Relaxed surfaces of Ca2V3O8 (C2/m)

Miller indices refer to the conventional cell with roughly a = 11.2 Å, b = 6.2 Å, c = 4.9 Å, beta = 111.1°. A slab's termination, or an adsorbate's site, needn't be the most stable one. Unless it was free, the lattice is the bulk crystal's, which may come from another functional.

A (31-1) slab (6 Ca, 24 O and 9 V atoms, net moment 9 μB), relaxed in r2SCAN+U:
39
Lattice="6.6817 0 0 0.7862 7.8374 0 0 0 23.127" pbc="T T F"
O 4.691 0.971 6.177
O 1.851 0.256 6.338
O 1.893 2.963 6.681
V 3.216 1.625 6.782
Ca 6.432 2.36 7.234
O 4.296 3.369 7.168
V 2.912 4.394 7.505
Ca 5.993 6.942 7.466
O 1.407 5.629 7.576
O 3.949 6.011 7.905
V 2.544 7.319 7.87
O 0.114 0.469 8.402
O 3.087 0.827 8.45
O 6.546 3.537 9.248
O 2.649 4.113 9.319
V 0.988 5.003 9.633
O 6.372 6.278 9.692
O 2.192 6.706 9.957
V 6.676 0.001 10.313
Ca 3.226 2.129 10.343
Ca 4.23 5.709 10.284
O 5.266 1.132 10.667
O 1.084 1.561 10.933
V 6.469 2.835 10.992
O 4.808 3.724 11.306
O 0.911 4.302 11.377
O 4.368 7.012 12.175
O 7.344 7.369 12.223
O 3.507 1.827 12.721
V 4.914 0.519 12.755
O 6.05 2.209 13.048
V 4.545 3.444 13.12
Ca 1.464 0.896 13.159
Ca 1.024 5.479 13.393
O 3.161 4.469 13.456
V 4.24 6.213 13.843
O 5.563 4.875 13.944
O 5.607 7.58 14.287
O 2.765 6.867 14.448

A (31-1) slab with H added as an adsorbate (6 Ca, 1 H, 24 O and 9 V atoms, net moment 10 μB), relaxed in r2SCAN+U with the first 13 atoms held:
40
Lattice="6.6817 0 0 0.7862 7.8374 0 0 0 23.127" pbc="T T F"
O 4.691 0.971 6.177
O 1.851 0.256 6.338
O 1.893 2.963 6.681
V 3.216 1.625 6.782
Ca 6.432 2.36 7.234
O 4.296 3.369 7.168
V 2.912 4.394 7.505
Ca 5.993 6.942 7.466
O 1.407 5.629 7.576
O 3.949 6.011 7.905
V 2.544 7.319 7.87
O 0.114 0.469 8.402
O 3.087 0.827 8.45
O 6.531 3.521 9.261
O 2.644 4.105 9.321
V 0.964 4.96 9.643
O 6.377 6.268 9.678
O 2.198 6.697 9.984
Ca 4.245 5.672 10.298
V 0.813 7.821 10.275
Ca 3.212 2.131 10.353
O 5.235 1.088 10.66
O 1.081 1.532 10.916
V 6.455 2.808 11.055
O 4.79 3.682 11.342
O 0.883 4.294 11.388
O 4.45 6.925 12.206
O 7.268 7.375 12.216
V 4.921 0.476 12.584
O 3.566 1.725 12.777
O 6.096 2.151 12.995
Ca 1.442 0.886 13.214
V 4.542 3.455 13.189
O 3.035 4.316 13.496
Ca 1.016 5.459 13.464
V 4.144 6.089 13.892
O 5.582 4.672 14.02
O 2.569 6.884 14.413
O 5.622 7.51 14.395
H 4.87 0.236 15.172

A (31-1) slab with H added as an adsorbate (6 Ca, 1 H, 24 O and 9 V atoms, net moment 10 μB), relaxed in r2SCAN+U with the first 13 atoms held:
40
Lattice="6.6817 0 0 0.7862 7.8374 0 0 0 23.127" pbc="T T F"
O 4.691 0.971 6.177
O 1.851 0.256 6.338
O 1.893 2.963 6.681
V 3.216 1.625 6.782
Ca 6.432 2.36 7.234
O 4.296 3.369 7.168
V 2.912 4.394 7.505
Ca 5.993 6.942 7.466
O 1.407 5.629 7.576
O 3.949 6.011 7.905
V 2.544 7.319 7.87
O 0.114 0.469 8.402
O 3.087 0.827 8.45
O 6.536 3.544 9.241
O 2.655 4.12 9.317
V 0.993 5.005 9.623
O 6.367 6.275 9.693
O 2.184 6.703 9.96
V 6.657 0.002 10.31
Ca 3.228 2.143 10.344
Ca 4.229 5.746 10.313
O 5.264 1.14 10.654
O 1.079 1.56 10.912
V 6.457 2.839 10.978
O 4.808 3.747 11.324
O 0.945 4.278 11.357
O 7.334 7.348 12.223
O 4.319 7.02 12.253
O 3.508 1.836 12.714
V 4.911 0.517 12.805
O 6.064 2.192 13.039
Ca 1.468 0.894 13.091
V 4.568 3.433 13.138
Ca 1.071 5.432 13.336
O 3.192 4.423 13.627
O 5.68 4.813 13.912
V 4.348 6.142 13.907
O 5.637 7.682 14.363
O 2.617 6.941 14.643
H 2.581 7.206 15.566

A (31-1) slab with H added as an adsorbate (6 Ca, 1 H, 24 O and 9 V atoms, net moment 10 μB), relaxed in r2SCAN+U with the first 13 atoms held:
40
Lattice="6.6817 0 0 0.7862 7.8374 0 0 0 23.127" pbc="T T F"
O 4.691 0.971 6.177
O 1.851 0.256 6.338
O 1.893 2.963 6.681
V 3.216 1.625 6.782
Ca 6.432 2.36 7.234
O 4.296 3.369 7.168
V 2.912 4.394 7.505
Ca 5.993 6.942 7.466
O 1.407 5.629 7.576
O 3.949 6.011 7.905
V 2.544 7.319 7.87
O 0.114 0.469 8.402
O 3.087 0.827 8.45
O 6.52 3.548 9.27
O 2.647 4.106 9.319
V 0.994 5.008 9.643
O 6.375 6.28 9.688
O 2.191 6.706 9.97
V 6.659 0.008 10.31
Ca 3.21 2.114 10.339
Ca 4.239 5.701 10.288
O 5.271 1.159 10.641
O 1.067 1.569 10.952
V 6.456 2.837 10.997
O 4.794 3.741 11.383
O 0.938 4.29 11.382
O 4.482 6.891 12.207
O 7.328 7.352 12.207
O 3.471 1.771 12.697
V 4.926 0.434 12.803
O 6.032 2.179 13.093
V 4.475 3.276 13.142
Ca 1.403 0.895 13.222
Ca 1.166 5.485 13.362
O 3.232 4.332 13.746
V 4.22 6.202 13.944
O 5.741 4.762 14.204
O 2.605 6.906 14.405
O 5.615 7.677 14.371
H 5.843 4.432 15.103

A (31-1) slab with H added as an adsorbate (6 Ca, 1 H, 24 O and 9 V atoms, net moment 10 μB), relaxed in r2SCAN+U with the first 13 atoms held:
40
Lattice="6.6817 0 0 0.7862 7.8374 0 0 0 23.127" pbc="T T F"
O 4.691 0.971 6.177
O 1.851 0.256 6.338
O 1.893 2.963 6.681
V 3.216 1.625 6.782
Ca 6.432 2.36 7.234
O 4.296 3.369 7.168
V 2.912 4.394 7.505
Ca 5.993 6.942 7.466
O 1.407 5.629 7.576
O 3.949 6.011 7.905
V 2.544 7.319 7.87
O 0.114 0.469 8.402
O 3.087 0.827 8.45
O 6.546 3.54 9.238
O 2.648 4.115 9.317
V 0.976 5 9.623
O 6.37 6.277 9.69
O 2.189 6.702 9.971
V 0.008 0.024 10.295
Ca 3.215 2.132 10.343
Ca 4.228 5.684 10.294
O 5.239 1.1 10.692
O 1.067 1.567 10.896
V 6.407 2.863 11.01
O 4.816 3.716 11.329
O 0.905 4.297 11.382
O 4.405 6.953 12.23
O 7.361 7.369 12.225
O 3.476 1.795 12.746
V 4.954 0.504 12.769
O 6.084 2.16 13.049
Ca 1.401 0.99 13.121
V 4.473 3.337 13.228
Ca 1.093 5.496 13.307
O 3.181 4.678 13.567
V 4.138 6.312 13.916
O 5.66 4.845 14.258
O 5.633 7.604 14.317
O 2.761 7.072 14.523
H 5.739 4.614 15.189

A (31-1) slab with H added as an adsorbate (6 Ca, 1 H, 24 O and 9 V atoms, net moment 10 μB), relaxed in r2SCAN+U with the first 13 atoms held:
40
Lattice="6.6817 0 0 0.7862 7.8374 0 0 0 23.127" pbc="T T F"
O 4.691 0.971 6.177
O 1.851 0.256 6.338
O 1.893 2.963 6.681
V 3.216 1.625 6.782
Ca 6.432 2.36 7.234
O 4.296 3.369 7.168
V 2.912 4.394 7.505
Ca 5.993 6.942 7.466
O 1.407 5.629 7.576
O 3.949 6.011 7.905
V 2.544 7.319 7.87
O 0.114 0.469 8.402
O 3.087 0.827 8.45
O 6.502 3.532 9.306
O 2.728 4.07 9.332
V 1.06 5.018 9.61
O 6.304 6.427 9.754
O 2.21 6.713 9.907
Ca 4.215 5.705 10.25
Ca 3.188 2.095 10.29
V 7.38 7.798 10.257
O 5.174 1.172 10.818
O 1.067 1.53 10.949
V 6.478 2.851 11.003
O 4.794 3.741 11.408
O 0.881 4.283 11.548
O 4.245 7.112 12.168
O 7.315 7.378 12.209
H 2.352 4.467 12.316
V 4.937 0.521 12.742
Ca 1.408 0.923 13.13
O 3.484 1.905 13.061
O 6.046 2.137 13.1
O 2.918 4.636 13.122
V 4.53 3.364 13.156
Ca 0.663 5.604 13.518
V 4.026 6.247 13.778
O 5.206 4.721 14.142
O 5.601 7.352 14.2
O 2.653 6.91 14.504

A (31-1) slab with H added as an adsorbate (6 Ca, 1 H, 24 O and 9 V atoms, net moment 10 μB), relaxed in r2SCAN+U with the first 13 atoms held:
40
Lattice="6.6817 0 0 0.7862 7.8374 0 0 0 23.127" pbc="T T F"
O 4.691 0.971 6.177
O 1.851 0.256 6.338
O 1.893 2.963 6.681
V 3.216 1.625 6.782
Ca 6.432 2.36 7.234
O 4.296 3.369 7.168
V 2.912 4.394 7.505
Ca 5.993 6.942 7.466
O 1.407 5.629 7.576
O 3.949 6.011 7.905
V 2.544 7.319 7.87
O 0.114 0.469 8.402
O 3.087 0.827 8.45
O 6.575 3.537 9.253
O 2.65 4.117 9.327
V 0.983 4.997 9.638
O 6.377 6.279 9.692
O 2.197 6.71 9.944
V 0.011 0.001 10.301
Ca 3.235 2.115 10.333
Ca 4.237 5.718 10.271
O 5.252 1.12 10.688
O 1.094 1.56 10.893
V 6.458 2.832 11.03
O 4.807 3.723 11.279
O 0.894 4.326 11.424
O 4.316 7.08 12.138
O 7.345 7.356 12.203
H 2.37 4.563 12.318
V 4.937 0.526 12.739
O 3.501 1.826 12.857
O 6.108 2.143 12.976
Ca 1.432 0.952 13.13
V 4.519 3.425 13.12
O 2.88 4.703 13.149
Ca 0.702 5.684 13.638
V 4.076 6.284 13.791
O 5.257 4.861 14.142
O 5.649 7.466 14.23
O 2.692 6.97 14.517

A (31-1) slab with H added as an adsorbate (6 Ca, 1 H, 24 O and 9 V atoms, net moment 10 μB), relaxed in r2SCAN+U with the first 13 atoms held:
40
Lattice="6.6817 0 0 0.7862 7.8374 0 0 0 23.127" pbc="T T F"
O 4.691 0.971 6.177
O 1.851 0.256 6.338
O 1.893 2.963 6.681
V 3.216 1.625 6.782
Ca 6.432 2.36 7.234
O 4.296 3.369 7.168
V 2.912 4.394 7.505
Ca 5.993 6.942 7.466
O 1.407 5.629 7.576
O 3.949 6.011 7.905
V 2.544 7.319 7.87
O 0.114 0.469 8.402
O 3.087 0.827 8.45
O 6.609 3.517 9.221
O 2.65 4.139 9.327
V 0.962 5.004 9.612
O 6.355 6.289 9.711
O 2.193 6.713 9.954
Ca 3.274 2.156 10.263
V 0.808 7.835 10.289
Ca 4.175 5.733 10.435
O 5.296 1.151 10.654
O 1.164 1.541 10.905
V 6.538 2.816 11.012
O 4.835 3.679 11.247
O 0.838 4.35 11.379
O 7.366 7.373 12.236
O 4.321 7.233 12.284
V 5.034 0.599 12.664
O 6.196 2.281 12.962
O 3.179 4.838 12.952
Ca 1.533 0.904 13.14
V 4.547 3.502 13.062
O 3.557 2.028 13.151
Ca 0.989 5.474 13.391
V 4.128 6.231 13.847
O 5.41 4.775 14.067
O 5.712 7.414 14.47
O 2.745 6.904 14.579
H 4.834 0.007 15.322

A (31-1) slab (6 Ca, 24 O and 9 V atoms, net moment 9 μB), relaxed in r2SCAN+U with the first 13 atoms held:
39
Lattice="6.6817 0 0 0.7862 7.8374 0 0 0 23.127" pbc="T T F"
O 4.691 0.971 6.177
O 1.851 0.256 6.338
O 1.893 2.963 6.681
V 3.216 1.625 6.782
Ca 6.432 2.36 7.234
O 4.296 3.369 7.168
V 2.912 4.394 7.505
Ca 5.993 6.942 7.466
O 1.407 5.629 7.576
O 3.949 6.011 7.905
V 2.544 7.319 7.87
O 0.114 0.469 8.402
O 3.087 0.827 8.45
O 6.624 3.518 9.209
O 2.657 4.137 9.324
V 0.978 5.016 9.606
O 6.355 6.287 9.71
O 2.181 6.713 9.953
V 6.679 0.004 10.298
Ca 3.286 2.145 10.286
Ca 4.176 5.751 10.403
O 5.295 1.155 10.694
O 1.166 1.545 10.885
V 6.554 2.818 10.977
O 4.87 3.707 11.206
O 0.868 4.338 11.368
O 4.355 7.308 12.175
O 7.382 7.416 12.238
V 5.039 0.63 12.835
O 3.236 4.898 12.871
O 3.601 2.056 13.014
O 6.188 2.252 12.957
V 4.595 3.581 13.01
Ca 1.548 0.953 13.116
Ca 1.05 5.52 13.342
V 4.184 6.327 13.748
O 5.478 4.843 13.978
O 5.684 7.591 14.288
O 2.788 6.939 14.493
